Relaxed structures from a DFT study of Te on O's site in In2O3 (Ia-3)

They can include metastable forms, forms that only their symmetry keeps from distorting, and reference structures, such as a clean host or a free molecule. Many lattices were held, and may come from another functional. Learned potentials proposed many of the starting structures, and made any amorphous part.

A supercell with the defect (64 In, 95 O and 1 Te atoms, charge +2), relaxed in r2SCAN:
160
Lattice="0 -10.157 -10.157 0 -10.157 10.157 -10.157 0 10.157" pbc="T T T"
In -2.202 -10.152 -7.61
O -0.954 -11.568 -6.427
O -1.42 -8.814 -6.046
In -0.001 -15.232 -5.078
In -0.004 -5.099 -5.086
In -2.422 -12.302 -5.014
O -1.412 -13.896 -4.089
O -3.604 -8.785 -4.044
O -4.136 -11.6 -3.756
O -0.961 -6.515 -3.741
O -1.315 -11.092 -3.62
In -0.005 -12.712 -2.903
In -2.184 -5.093 -2.573
In -2.2 -15.236 -2.53
In -2.863 -10.153 -2.497
In -0.007 -17.778 -2.192
In -5.077 -12.698 -2.179
O -3.738 -14.265 -1.428
O -6.417 -11.132 -1.427
O -1.318 -9.179 -1.402
O -0.94 -3.689 -1.364
O -0.958 -13.813 -1.337
O -4.097 -8.719 -1.318
O -1.435 -16.58 -0.973
O -3.638 -11.49 -0.96
O -1.438 -6.417 -0.971
In -2.454 -2.844 -0.127
In -0.036 -15.274 0.008
In -2.526 -13.036 0
In -7.625 -12.362 0.004
In -10.152 -10.155 0.008
In -5.082 -10.146 0.001
In -2.525 -7.959 0.012
In -0.009 -5.105 0.011
O -3.65 -16.581 0.971
O -1.354 -11.494 0.963
O -6.502 -8.799 0.975
O -3.644 -6.376 0.974
O -1.442 -1.338 0.967
O -4.128 -3.611 1.143
O -0.961 -18.895 1.349
O -4.113 -13.812 1.32
O -6.051 -11.574 1.322
O -1.354 -14.262 1.428
O -8.822 -11.137 1.429
O -3.727 -9.161 1.427
O -0.948 -8.736 1.354
O -6.395 -5.999 1.394
O -1.41 -4.097 1.4
In -5.088 -7.607 2.19
In -0.009 -2.543 2.188
In -2.882 -15.237 2.532
In -7.278 -10.155 2.528
In -2.191 -10.157 2.533
In -2.872 -5.094 2.555
In -5.08 -12.696 2.855
In -10.149 -7.618 2.883
In -0.029 -7.592 2.897
O -1.333 -16.206 3.642
O -6.421 -14.266 3.609
O -3.729 -11.136 3.617
O -8.811 -9.184 3.649
O -4.099 -16.678 3.74
O -9.205 -13.813 3.726
O -0.945 -11.575 3.726
O -6.047 -8.711 3.736
O -4.107 -6.502 3.736
O -1.346 -6.04 3.664
O -6.462 -4.191 3.84
O -3.686 -0.865 3.843
In -5.08 -2.52 3.866
O -3.652 -13.902 4.083
O -6.503 -11.489 4.082
O -1.444 -8.815 4.112
O -8.718 -6.415 4.105
O -3.534 -3.816 4.215
In -5.076 -15.229 5.045
In -7.622 -13.03 5.04
In -2.538 -12.368 5.045
In -5.073 -10.158 5.042
In -2.522 -17.423 5.071
In -10.14 -10.137 5.073
In -0.032 -10.148 5.101
In -7.623 -7.968 5.07
In -2.532 -7.284 5.094
In -5.066 -20.157 5.172
In -5.106 -5.218 5.155
In -7.743 -2.915 5.158
O -6.484 -16.567 6.028
O -1.417 -13.897 6.029
O -8.735 -11.5 6.037
O -3.665 -8.818 6.031
O -6.551 -6.45 6.116
O -6.058 -13.807 6.351
O -4.106 -11.578 6.364
O -9.182 -8.725 6.422
O -0.973 -6.498 6.422
O -6.029 -3.629 6.402
O -3.739 -16.193 6.487
O -8.821 -14.259 6.485
O -1.35 -11.143 6.485
O -6.407 -9.205 6.492
O -3.74 -6.086 6.536
O -8.844 -4.143 6.546
O -6.432 -19.288 6.555
In -5.047 -17.752 7.288
In -0.019 -12.692 7.284
In -5.099 -7.64 7.28
In -7.305 -15.28 7.547
In -7.959 -10.146 7.587
In -2.853 -10.138 7.56
In -7.289 -5.088 7.66
In -5.078 -12.703 7.871
In -10.153 -7.62 7.964
O -8.829 -16.212 8.724
O -3.732 -14.262 8.674
O -6.449 -11.152 8.724
O -1.336 -9.192 8.73
O -6.087 -16.723 8.791
O -9.263 -11.544 8.77
O -4.059 -8.687 8.786
O -6.048 -6.535 8.846
O -8.821 -6.073 8.757
O -9.199 -1.435 8.832
O -6.514 -13.967 9.054
O -3.623 -11.492 9.081
O -8.735 -18.981 9.195
O -8.702 -8.832 9.195
O -6.509 -3.754 9.193
In -7.816 -12.513 9.912
In -5.058 -15.346 10.011
In -5.03 -10.056 10.017
In -7.64 -17.437 10.161
In -10.125 -10.13 10.178
In -2.506 -7.954 10.174
In -7.617 -7.301 10.175
In -5.073 -5.093 10.159
O -8.793 -13.934 11.103
O -8.759 -3.753 11.12
O -6.494 -8.933 11.158
O -9.176 -16.667 11.504
Te -5.528 -12.39 11.482
O -9.193 -6.519 11.508
O -8.631 -11.183 11.552
O -3.731 -9.183 11.572
O -6.424 -6.109 11.586
In -10.149 -12.708 12.353
In -5.056 -7.627 12.36
In -7.939 -15.233 12.693
In -7.961 -5.086 12.688
In -7.364 -10.046 12.801
O -9.186 -13.822 13.882
O -8.877 -9.143 13.85
O -6.077 -8.686 13.923
O -8.74 -6.404 14.273
O -6.652 -11.36 14.431
In -7.657 -7.918 15.287
O -8.777 -11.494 16.242
O -9.198 -8.738 16.589
In -7.966 -10.159 17.797
